Relaxed crystal structures

Ba2Pb3O8 (C2/m), relaxed in r2SCAN:
{"group": "C2/m", "cell": {"a": 12.706, "b": 6.807, "c": 5.705, "beta": 110.6}, "sites": [["Ba", "4i", 0.2824, 0, 0.8349], ["Pb", "2a", 0, 0, 0], ["Pb", "4h", 0, 0.2601, 0.5], ["O", "4i", 0.0961, 0, 0.408], ["O", "4i", 0.3917, 0, 0.5236], ["O", "8j", 0.1002, 0.2168, 0.8908]]}

Hg3(AsO4)2 (P21/c), relaxed in r2SCAN:
{"group": "P2_1/c", "cell": {"a": 10.15, "b": 11.781, "c": 6.548, "beta": 100.24}, "sites": [["Hg", "4e", 0.0475, 0.1208, 0.1667], ["Hg", "4e", 0.2989, 0.109, 0.6823], ["Hg", "4e", 0.337, 0.6657, 0.5856], ["As", "4e", 0.0979, 0.6314, 0.9105], ["As", "4e", 0.3957, 0.097, 0.2068], ["O", "4e", 0.0465, 0.2064, 0.5838], ["O", "4e", 0.0861, 0.5561, 0.6851], ["O", "4e", 0.1319, 0.5526, 0.1237], ["O", "4e", 0.2166, 0.728, 0.873], ["O", "4e", 0.2774, 0.0859, 0.9859], ["O", "4e", 0.2969, 0.1475, 0.3735], ["O", "4e", 0.45, 0.5383, 0.7681], ["O", "4e", 0.4798, 0.6857, 0.3105]]}

Hg3(AsO4)2 (R-3m), relaxed in r2SCAN:
{"group": "R-3m", "cell": {"a": 5.581, "c": 18.412}, "sites": [["Hg", "3a", 0, 0, 0], ["Hg", "6c", 0, 0, 0.1943], ["As", "6c", 0, 0, 0.4008], ["O", "6c", 0, 0, 0.3105], ["O", "18h", 0.1669, 0.8331, 0.5697]]}
